Relaxed point defects in NbGe (P213)

Each is one defect in a periodic cell, named by the atoms that it adds and removes. Nearby atoms may have rearranged, and its site needn't be the most stable one. Unless it was free, the lattice is the bulk crystal's, which may come from another functional.

Si in place of one Nb atom (Ge32Nb31Si), relaxed in r2SCAN:
64
Lattice="10.2719 0 0 0 10.2719 0 0 0 10.2719" pbc="T T T"
Si 0.411 0.403 0.395
Ge 3.082 4.646 0.497
Ge 8.204 4.656 0.526
Ge 8.076 9.652 0.515
Ge 3.161 9.763 0.458
Nb 5.729 0.595 0.588
Nb 0.591 5.726 0.594
Nb 5.717 5.716 0.588
Ge 2.038 2.043 2.039
Nb 4.549 3.13 2.016
Nb 9.722 3.13 1.955
Nb 4.582 8.267 2.016
Nb 9.762 8.287 1.978
Ge 7.205 2.093 2.1
Ge 2.103 7.203 2.091
Ge 7.242 7.207 2.09
Ge 4.645 0.498 3.078
Nb 2.019 4.55 3.131
Ge 4.66 5.628 3.081
Ge 9.798 5.621 3.075
Nb 1.952 9.724 3.123
Nb 7.146 9.722 3.124
Ge 9.765 0.457 3.162
Nb 7.159 4.57 3.157
Nb 3.132 2.018 4.549
Nb 8.269 2.017 4.58
Ge 0.499 3.08 4.645
Nb 8.299 7.146 4.57
Nb 3.16 7.155 4.567
Ge 5.631 3.083 4.657
Ge 0.531 8.202 4.654
Ge 5.654 8.22 4.652
Ge 3.085 4.659 5.629
Ge 3.076 9.794 5.616
Ge 8.202 9.783 5.619
Nb 0.596 0.59 5.728
Nb 5.717 0.589 5.713
Ge 8.223 4.653 5.653
Nb 0.59 5.714 5.715
Nb 5.717 5.714 5.713
Nb 9.724 3.124 7.148
Nb 4.572 8.298 7.145
Nb 9.7 8.285 7.121
Ge 2.095 2.1 7.203
Ge 7.208 2.09 7.239
Nb 4.572 3.157 7.155
Ge 2.093 7.239 7.204
Ge 7.214 7.213 7.212
Ge 9.654 0.514 8.075
Ge 4.657 0.527 8.201
Ge 9.786 5.621 8.201
Ge 4.655 5.652 8.219
Nb 2.017 4.58 8.268
Nb 7.148 4.57 8.297
Nb 7.125 9.699 8.285
Nb 1.982 9.758 8.285
Nb 3.129 1.952 9.723
Nb 3.127 7.146 9.72
Nb 8.288 7.124 9.698
Ge 0.516 8.076 9.652
Nb 8.288 1.981 9.759
Ge 5.619 3.076 9.794
Ge 0.464 3.155 9.769
Ge 5.622 8.2 9.782

Si in place of one Ge atom (Ge31Nb32Si), relaxed in r2SCAN:
64
Lattice="10.2719 0 0 0 10.2719 0 0 0 10.2719" pbc="T T T"
Ge 3.06 4.639 0.497
Ge 8.205 4.639 0.503
Ge 3.071 9.781 0.507
Ge 8.216 9.783 0.497
Nb 0.59 0.588 0.588
Nb 5.714 0.57 0.568
Nb 0.571 5.711 0.569
Nb 5.708 5.706 0.572
Nb 4.547 3.128 1.995
Nb 9.724 3.134 1.999
Nb 4.571 8.272 2.001
Nb 9.703 8.276 2.006
Si 2.077 2.074 2.073
Ge 7.209 2.077 2.073
Ge 2.075 7.208 2.075
Ge 7.21 7.21 2.072
Ge 4.64 0.498 3.057
Ge 9.783 0.508 3.069
Nb 1.999 4.546 3.126
Nb 7.136 4.57 3.141
Ge 4.637 5.628 3.064
Ge 9.778 5.633 3.066
Nb 2 9.722 3.134
Nb 7.141 9.707 3.138
Nb 3.129 1.996 4.546
Nb 8.273 2.002 4.569
Ge 0.501 3.059 4.639
Ge 5.629 3.066 4.634
Nb 3.143 7.133 4.569
Nb 8.279 7.136 4.569
Ge 0.505 8.202 4.638
Ge 5.637 8.204 4.639
Ge 3.067 4.635 5.627
Ge 8.205 4.64 5.636
Ge 3.068 9.775 5.632
Ge 8.204 9.778 5.637
Nb 0.571 0.569 5.711
Nb 5.708 0.573 5.705
Nb 0.574 5.706 5.706
Nb 5.707 5.706 5.704
Nb 4.571 3.141 7.133
Nb 9.709 3.139 7.139
Nb 4.571 8.277 7.136
Nb 9.708 8.277 7.136
Ge 2.078 2.072 7.207
Ge 7.211 2.073 7.208
Ge 2.075 7.208 7.209
Ge 7.21 7.209 7.208
Ge 4.641 0.503 8.202
Ge 9.785 0.498 8.214
Ge 4.641 5.635 8.202
Ge 9.779 5.638 8.202
Nb 2.003 4.569 8.271
Nb 7.138 4.569 8.277
Nb 2.008 9.701 8.275
Nb 7.138 9.707 8.276
Nb 3.137 1.998 9.721
Nb 8.277 2.007 9.7
Nb 3.141 7.139 9.706
Nb 8.278 7.137 9.706
Ge 0.51 3.07 9.782
Ge 5.633 3.067 9.774
Ge 0.5 8.214 9.782
Ge 5.64 8.202 9.777
